Relaxed structures: Cmcm TiSi2(010) on Imm2 Cu2SnTe3(010)

6 cells of TiSi2(010) on 3 of Cu2SnTe3(010), with [001] along [10-1]; the film is strained by +4.6% and +0.0% in the plane and −0.9% along its normal. The learned potential PET-MAD placed the film on the substrate, for up to three pairs of terminations. DFT then relaxed up to 6 Å on each side of the interface, with the rest of the substrate held and the rest of the film rigid, and the same atoms of each slab alone.

The interface (12 Cu, 48 Si, 6 Sn, 18 Te and 24 Ti atoms), relaxed in r2SCAN+rVV10:
108
Lattice="4.3494 6.0386 0 -8.6988 6.0386 0 0 0 38.4" pbc="T T F"
Te -2.185 4.525 7.032
Te 2.164 4.525 7.032
Te -2.185 10.563 7.032
Cu -4.359 5.583 7.74
Cu -0.01 5.583 7.74
Cu -4.359 11.622 7.74
Sn -2.182 3.203 9.435
Sn 2.167 3.203 9.435
Sn -2.182 9.242 9.435
Te -0.007 1.366 9.481
Te -4.356 7.404 9.481
Te -0.007 7.404 9.481
Cu 0 0.004 11.667
Cu -4.349 6.043 11.667
Cu 0 6.043 11.667
Te -6.524 4.703 11.787
Te -2.175 4.703 11.787
Te 2.175 4.703 11.787
Te -0.041 1.727 13.512
Te -4.276 7.795 13.496
Cu -1.956 8.911 13.56
Cu -2.221 3.046 13.746
Cu -6.51 8.977 13.663
Te 0.118 7.529 13.776
Sn 4.126 5.869 15.525
Te -1.745 4.825 15.671
Sn -4.25 6.139 15.716
Te -2.175 10.399 15.702
Te 2.083 4.085 16.094
Te -3.873 2.875 17.655
Sn 0.16 6.045 17.72
Te 0.125 1.321 17.887
Te -3.821 7.86 17.946
Cu -2.068 9.886 18.255
Cu -1.847 4.402 18.389
Cu 2.658 5.377 18.412
Ti -1.766 1.773 19.995
Ti -4.582 3.812 20.146
Ti -7.527 5.84 20.07
Ti -2.43 6.816 20.102
Ti -5.375 8.833 20.091
Ti 0.442 4.809 20.219
Si -5.017 6.306 20.518
Si -2.808 9.385 20.495
Si 0.82 2.316 20.638
Si 0.079 7.312 20.633
Si -2.072 4.313 20.669
Si 2.997 5.27 20.672
Si -0.27 0.779 22.127
Si -6.092 4.813 22.123
Si -3.913 7.828 22.08
Si -3.169 2.79 22.165
Si 1.909 3.79 22.223
Si -1.016 5.811 22.206
Ti -0.649 3.283 22.776
Ti -3.551 5.311 22.783
Ti 1.545 6.314 22.761
Ti -6.435 7.321 22.776
Ti -1.387 8.331 22.761
Ti -4.257 10.337 22.776
Si -1.733 1.783 24.724
Si -4.632 3.801 24.723
Si 0.442 4.803 24.734
Si -7.532 5.815 24.722
Si -2.462 6.821 24.725
Si -5.351 8.828 24.727
Si 0.811 2.287 24.779
Si -2.097 4.305 24.781
Si 2.984 5.303 24.781
Si -4.998 6.314 24.776
Si 0.073 7.325 24.772
Si -2.819 9.336 24.778
Ti -0.283 0.779 26.705
Ti -3.183 2.791 26.705
Ti 1.892 3.798 26.705
Ti -6.082 4.804 26.705
Ti -1.008 5.811 26.705
Ti -3.907 7.824 26.705
Si -0.643 3.295 27.312
Si -3.543 5.308 27.312
Si 1.531 6.314 27.312
Si -6.442 7.321 27.312
Si -1.368 8.327 27.312
Si -4.268 10.34 27.312
Si -1.732 1.785 28.877
Si -4.631 3.798 28.877
Si 0.443 4.805 28.877
Si -7.531 5.811 28.877
Si -2.457 6.818 28.877
Si -5.356 8.83 28.877
Ti 0.805 2.287 29.387
Ti -2.094 4.3 29.387
Ti 2.98 5.306 29.387
Ti -4.994 6.313 29.387
Ti 0.08 7.319 29.387
Ti -2.819 9.332 29.387
Si -0.277 0.777 31.374
Si -3.177 2.79 31.374
Si -0.646 3.294 31.399
Si 1.898 3.797 31.374
Si -6.076 4.803 31.374
Si -3.545 5.307 31.399
Si -1.002 5.81 31.374
Si 1.529 6.313 31.399
Si -6.445 7.319 31.399
Si -3.901 7.822 31.374
Si -1.371 8.326 31.399
Si -4.27 10.339 31.399

The strained slab of Cmcm TiSi2(010) alone (48 Si and 24 Ti atoms), relaxed in r2SCAN+rVV10:
72
Lattice="4.3494 6.0386 0 -8.6988 6.0386 0 0 0 25.6" pbc="T T F"
Ti -1.75 1.822 7.194
Ti -4.65 3.835 7.195
Ti 0.425 4.842 7.194
Ti -7.55 5.848 7.195
Ti -2.474 6.855 7.195
Ti -5.374 8.868 7.195
Si 0.788 2.325 7.388
Si -2.112 4.338 7.394
Si 2.961 5.345 7.389
Si -5.013 6.352 7.39
Si 0.062 7.358 7.385
Si -2.837 9.37 7.39
Si -0.3 0.816 9.093
Si -3.2 2.828 9.094
Si 1.874 3.835 9.094
Si -6.1 4.841 9.094
Si -1.024 5.849 9.094
Si -3.925 7.861 9.094
Ti -0.663 3.332 9.733
Ti -3.563 5.344 9.733
Ti 1.512 6.351 9.733
Ti -6.462 7.357 9.733
Ti -1.388 8.364 9.733
Ti -4.287 10.377 9.733
Si -1.75 1.823 11.684
Si 0.788 2.327 11.747
Si -4.649 3.836 11.684
Si -2.112 4.339 11.747
Si 0.425 4.842 11.684
Si 2.962 5.346 11.747
Si -7.549 5.849 11.684
Si -5.011 6.352 11.747
Si -2.475 6.855 11.684
Si 0.063 7.359 11.747
Si -5.374 8.868 11.684
Si -2.837 9.372 11.748
Ti -0.3 0.817 13.669
Ti -3.2 2.83 13.669
Ti 1.875 3.836 13.669
Ti -6.099 4.843 13.669
Ti -1.025 5.849 13.669
Ti -3.924 7.862 13.669
Si -0.66 3.333 14.276
Si -3.56 5.346 14.276
Si 1.514 6.353 14.276
Si -6.459 7.359 14.276
Si -1.385 8.366 14.276
Si -4.285 10.379 14.276
Si -1.749 1.824 15.84
Si -4.648 3.837 15.84
Si 0.426 4.843 15.84
Si -7.548 5.85 15.84
Si -2.474 6.856 15.84
Si -5.373 8.869 15.84
Ti 0.788 2.325 16.35
Ti -2.111 4.338 16.35
Ti 2.963 5.345 16.35
Ti -5.011 6.351 16.35
Ti 0.064 7.358 16.35
Ti -2.836 9.37 16.35
Si -0.294 0.816 18.337
Si -3.193 2.829 18.337
Si 1.881 3.835 18.337
Si -6.093 4.842 18.337
Si -1.019 5.848 18.337
Si -3.918 7.861 18.337
Si -0.663 3.332 18.363
Si -3.562 5.345 18.363
Si 1.512 6.351 18.363
Si -6.462 7.358 18.363
Si -1.388 8.364 18.363
Si -4.287 10.377 18.363

The interface (12 Cu, 48 Si, 6 Sn, 18 Te and 24 Ti atoms), relaxed in r2SCAN+rVV10:
108
Lattice="4.3494 6.0386 0 -8.6988 6.0386 0 0 0 38.4" pbc="T T F"
Te -2.185 4.525 6.841
Te 2.164 4.525 6.841
Te -2.185 10.563 6.841
Cu -4.359 5.583 7.55
Cu -0.01 5.583 7.55
Cu -4.359 11.622 7.55
Sn -2.182 3.203 9.244
Sn 2.167 3.203 9.244
Sn -2.182 9.242 9.244
Te -0.007 1.366 9.29
Te -4.356 7.404 9.29
Te -0.007 7.404 9.29
Cu 0 0.004 11.476
Cu -4.349 6.043 11.476
Cu 0 6.043 11.476
Te -6.524 4.703 11.596
Te -2.175 4.703 11.596
Te 2.175 4.703 11.596
Te -0.016 7.721 13.325
Te 0.044 1.664 13.408
Cu -2.158 2.928 13.444
Te -4.301 7.665 13.503
Cu -6.454 9.011 13.501
Cu -2.183 9.032 13.466
Sn -0.129 5.848 15.358
Te -6.232 4.49 15.562
Te -2.43 4.229 15.714
Te 2.234 4.439 15.824
Sn 0.181 0.272 15.858
Sn -4.258 6.491 16.172
Te -0.538 7.288 17.787
Te -0.168 2.494 18.087
Cu -3.268 4.683 18.238
Te -4.024 9.477 18.155
Cu -1.38 10.008 18.183
Cu 1.832 5.541 18.328
Si -2.067 6.121 19.669
Si -1.372 1.041 19.843
Si -4.22 3.093 19.844
Si -7.154 5.113 19.917
Si 0.822 4.095 19.964
Si -5.023 8.073 20.093
Ti -1.712 3.584 20.447
Ti -4.651 5.588 20.424
Ti 0.42 6.63 20.453
Ti -7.523 7.586 20.492
Ti -2.459 8.617 20.525
Ti -5.328 10.624 20.472
Si -2.81 2.084 22.396
Si -0.273 2.574 22.439
Si -5.698 4.089 22.401
Si -3.171 4.604 22.411
Si -0.647 5.098 22.396
Si 1.899 5.597 22.424
Si -8.6 6.093 22.41
Si -3.523 7.098 22.425
Si -6.436 9.116 22.418
Si -3.876 9.613 22.446
Si -6.061 6.591 22.458
Si -0.998 7.608 22.459
Ti -1.362 1.063 24.411
Ti -4.255 3.082 24.412
Ti 0.811 4.086 24.412
Ti -7.151 5.094 24.418
Ti -2.087 6.095 24.426
Ti -4.982 8.106 24.414
Si -1.721 3.581 25.011
Si -4.621 5.594 25.011
Si 0.453 6.6 25.011
Si -7.52 7.606 25.011
Si -2.446 8.613 25.011
Si -5.346 10.626 25.011
Si -2.808 2.07 26.538
Si -5.708 4.083 26.538
Si -0.633 5.09 26.538
Si -8.607 6.096 26.538
Si -3.533 7.103 26.538
Si -6.433 9.116 26.538
Ti -0.269 2.573 27.115
Ti -3.169 4.586 27.115
Ti 1.906 5.592 27.115
Ti -6.068 6.599 27.115
Ti -0.994 7.605 27.115
Ti -3.894 9.618 27.115
Si -1.355 1.067 29.087
Si -4.255 3.08 29.087
Si -1.718 3.583 29.14
Si 0.82 4.087 29.087
Si -7.154 5.093 29.087
Si -4.618 5.595 29.14
Si -2.08 6.099 29.087
Si 0.457 6.602 29.14
Si -7.517 7.608 29.14
Si -4.979 8.112 29.087
Si -2.443 8.615 29.14
Si -5.343 10.628 29.14
Ti -2.809 2.066 31.07
Ti -5.709 4.079 31.07
Ti -0.634 5.085 31.07
Ti -8.608 6.092 31.07
Ti -3.534 7.098 31.07
Ti -6.434 9.111 31.07
Si -0.27 2.567 31.602
Si -3.17 4.58 31.602
Si 1.904 5.587 31.602
Si -6.069 6.593 31.602
Si -0.995 7.6 31.602
Si -3.895 9.613 31.602

The strained slab of Cmcm TiSi2(010) alone (48 Si and 24 Ti atoms), relaxed in r2SCAN+rVV10:
72
Lattice="4.3494 6.0386 0 -8.6988 6.0386 0 0 0 25.6" pbc="T T F"
Si -1.332 1.063 7.063
Si -4.231 3.076 7.063
Si 0.843 4.082 7.063
Si -7.131 5.089 7.063
Si -2.057 6.095 7.063
Si -4.956 8.108 7.063
Ti -1.694 3.579 7.478
Ti -4.594 5.592 7.478
Ti 0.48 6.598 7.478
Ti -7.494 7.605 7.478
Ti -2.419 8.611 7.478
Ti -5.319 10.624 7.478
Si -2.782 2.07 9.435
Si -5.682 4.082 9.435
Si -0.608 5.089 9.435
Si -8.581 6.095 9.435
Si -3.507 7.102 9.435
Si -6.407 9.115 9.435
Si -0.245 2.573 9.456
Si -3.145 4.586 9.456
Si 1.93 5.592 9.456
Si -6.044 6.598 9.456
Si -0.97 7.605 9.456
Si -3.87 9.618 9.456
Ti -1.333 1.064 11.423
Ti -4.232 3.076 11.423
Ti 0.842 4.083 11.423
Ti -7.132 5.089 11.423
Ti -2.058 6.096 11.423
Ti -4.957 8.109 11.423
Si -1.696 3.58 12.04
Si -4.595 5.593 12.04
Si 0.479 6.599 12.04
Si -7.495 7.605 12.04
Si -2.421 8.612 12.04
Si -5.32 10.625 12.04
Si -2.782 2.069 13.566
Si -5.682 4.082 13.566
Si -0.608 5.089 13.566
Si -8.582 6.095 13.566
Si -3.507 7.101 13.566
Si -6.407 9.114 13.566
Ti -0.244 2.572 14.144
Ti -3.143 4.585 14.144
Ti 1.931 5.591 14.144
Ti -6.043 6.598 14.144
Ti -0.968 7.604 14.144
Ti -3.868 9.617 14.144
Si -1.329 1.066 16.116
Si -4.229 3.079 16.116
Si 0.845 4.085 16.116
Si -7.128 5.092 16.116
Si -2.054 6.098 16.116
Si -4.954 8.111 16.116
Si -1.692 3.581 16.168
Si -4.592 5.594 16.168
Si 0.482 6.601 16.168
Si -7.492 7.607 16.168
Si -2.417 8.614 16.168
Si -5.317 10.626 16.168
Ti -2.784 2.065 18.099
Ti -5.683 4.078 18.099
Ti -0.609 5.084 18.099
Ti -8.583 6.091 18.099
Ti -3.508 7.097 18.099
Ti -6.408 9.11 18.099
Si -0.245 2.566 18.63
Si -3.144 4.579 18.63
Si 1.93 5.586 18.63
Si -6.044 6.592 18.63
Si -0.969 7.598 18.63
Si -3.869 9.611 18.63

The interface (12 Cu, 48 Si, 6 Sn, 18 Te and 24 Ti atoms), relaxed in r2SCAN+rVV10:
108
Lattice="4.3494 6.0386 0 -8.6988 6.0386 0 0 0 38.4" pbc="T T F"
Te -2.185 4.525 7.001
Te 2.164 4.525 7.001
Te -2.185 10.563 7.001
Cu -4.359 5.583 7.709
Cu -0.01 5.583 7.709
Cu -4.359 11.622 7.709
Te -0.007 1.366 9.449
Sn -2.182 3.203 9.404
Sn 2.167 3.203 9.404
Te -4.356 7.404 9.449
Te -0.007 7.404 9.449
Sn -2.182 9.242 9.404
Cu 0 0.004 11.636
Cu -4.349 6.043 11.636
Cu 0 6.043 11.636
Te -6.524 4.703 11.756
Te -2.175 4.703 11.756
Te 2.175 4.703 11.756
Te -0.059 1.7 13.507
Te -4.363 7.732 13.525
Te -0.006 7.739 13.513
Cu 2.139 3.003 13.684
Cu -2.202 3.054 13.744
Cu -2.186 9.058 13.676
Sn 4.261 5.971 15.625
Sn -4.336 6.036 15.723
Sn -0.098 6.159 15.799
Te 2.031 4.242 15.935
Te -2.211 10.33 15.921
Te -2.168 4.232 16.155
Te -4.251 8.065 17.687
Te -0.165 8.262 17.662
Te -0.258 1.675 17.801
Cu -6.64 8.747 18.237
Cu -2.317 9.6 18.726
Cu -1.707 4.272 18.864
Si 2.27 3.896 20.209
Si -5.673 4.992 20.239
Si -0.57 5.808 20.233
Si 0 0.723 20.256
Si -2.79 2.74 20.323
Si -3.24 5.299 20.277
Si -6.189 7.36 20.335
Si -3.563 7.778 20.257
Si -0.985 8.294 20.311
Si -3.92 10.405 20.295
Si 1.827 6.314 20.356
Si -0.236 3.298 20.464
Ti -4.99 8.807 22.223
Ti -1.361 1.756 22.335
Ti -4.278 3.757 22.253
Ti 0.815 4.77 22.338
Ti -7.164 5.784 22.326
Ti -2.078 6.774 22.254
Si -1.734 4.268 22.836
Si -2.453 9.293 22.847
Si 1.186 2.248 22.878
Si 3.356 5.279 22.878
Si -4.625 6.286 22.876
Si 0.451 7.285 22.894
Si -2.819 2.771 24.44
Si 2.263 3.765 24.432
Si -5.71 4.766 24.424
Si -0.654 5.774 24.438
Si -3.541 7.797 24.441
Si 0.085 0.751 24.453
Ti -0.281 3.266 25.011
Ti -3.181 5.279 25.011
Ti 1.894 6.285 25.011
Ti -6.08 7.292 25.011
Ti -1.006 8.298 25.011
Ti -3.906 10.311 25.011
Si -1.369 1.756 26.973
Si 1.167 2.259 27.003
Si -4.268 3.769 26.973
Si -1.732 4.271 27.003
Si 0.806 4.776 26.973
Si 3.342 5.278 27.003
Si -7.168 5.782 26.973
Si -4.632 6.284 27.003
Si -2.093 6.788 26.973
Si 0.442 7.291 27.003
Si -4.993 8.801 26.973
Si -2.457 9.303 27.003
Ti 0.078 0.745 28.943
Ti -2.822 2.758 28.943
Ti 2.253 3.764 28.943
Ti -5.721 4.771 28.943
Ti -0.647 5.777 28.943
Ti -3.546 7.79 28.943
Si -0.283 3.264 29.558
Si -3.183 5.277 29.558
Si 1.891 6.284 29.558
Si -6.083 7.29 29.558
Si -1.008 8.297 29.558
Si -3.908 10.309 29.558
Si -1.369 1.754 31.264
Si -4.269 3.767 31.264
Si 0.806 4.773 31.264
Si -7.168 5.78 31.264
Si -2.094 6.786 31.264
Si -4.993 8.799 31.264
Ti 1.167 2.257 31.453
Ti -1.732 4.269 31.453
Ti 3.342 5.276 31.453
Ti -4.632 6.282 31.453
Ti 0.442 7.289 31.453
Ti -2.457 9.302 31.453

The strained slab of Cmcm TiSi2(010) alone (48 Si and 24 Ti atoms), relaxed in r2SCAN+rVV10:
72
Lattice="4.3494 6.0386 0 -8.6988 6.0386 0 0 0 25.6" pbc="T T F"
Si 0.06 0.722 7.131
Si -2.84 2.735 7.131
Si 2.234 3.741 7.131
Si -5.739 4.748 7.131
Si -0.665 5.754 7.131
Si -3.565 7.767 7.131
Si -0.303 3.238 7.169
Si -3.202 5.251 7.169
Si 1.872 6.258 7.169
Si -6.102 7.264 7.169
Si -1.028 8.27 7.169
Si -3.927 10.283 7.169
Ti -1.39 1.728 9.221
Ti -4.29 3.741 9.221
Ti 0.784 4.748 9.221
Ti -7.189 5.754 9.221
Ti -2.115 6.761 9.221
Ti -5.015 8.773 9.221
Si 1.147 2.232 9.702
Si -1.753 4.245 9.702
Si 3.321 5.251 9.702
Si -4.652 6.257 9.702
Si 0.422 7.264 9.702
Si -2.478 9.277 9.702
Si 0.059 0.722 11.306
Si -2.84 2.735 11.306
Si 2.234 3.741 11.306
Si -5.74 4.748 11.306
Si -0.666 5.754 11.306
Si -3.565 7.767 11.306
Ti -0.303 3.238 11.925
Ti -3.203 5.251 11.925
Ti 1.872 6.258 11.925
Ti -6.102 7.264 11.925
Ti -1.028 8.271 11.925
Ti -3.927 10.283 11.925
Si -1.39 1.729 13.886
Si 1.145 2.231 13.917
Si -4.29 3.742 13.886
Si -1.754 4.244 13.917
Si 0.784 4.748 13.886
Si 3.32 5.25 13.917
Si -7.189 5.755 13.886
Si -4.654 6.257 13.917
Si -2.115 6.761 13.886
Si 0.42 7.263 13.917
Si -5.015 8.774 13.886
Si -2.479 9.276 13.917
Ti 0.056 0.717 15.857
Ti -2.843 2.73 15.857
Ti 2.231 3.737 15.857
Ti -5.743 4.743 15.857
Ti -0.669 5.75 15.857
Ti -3.568 7.762 15.857
Si -0.305 3.237 16.472
Si -3.205 5.25 16.472
Si 1.869 6.256 16.472
Si -6.104 7.263 16.472
Si -1.03 8.269 16.472
Si -3.93 10.282 16.472
Si -1.391 1.727 18.178
Si -4.29 3.739 18.178
Si 0.784 4.746 18.178
Si -7.19 5.752 18.178
Si -2.116 6.759 18.178
Si -5.015 8.772 18.178
Ti 1.145 2.229 18.367
Ti -1.754 4.242 18.367
Ti 3.32 5.248 18.367
Ti -4.654 6.255 18.367
Ti 0.42 7.261 18.367
Ti -2.479 9.274 18.367
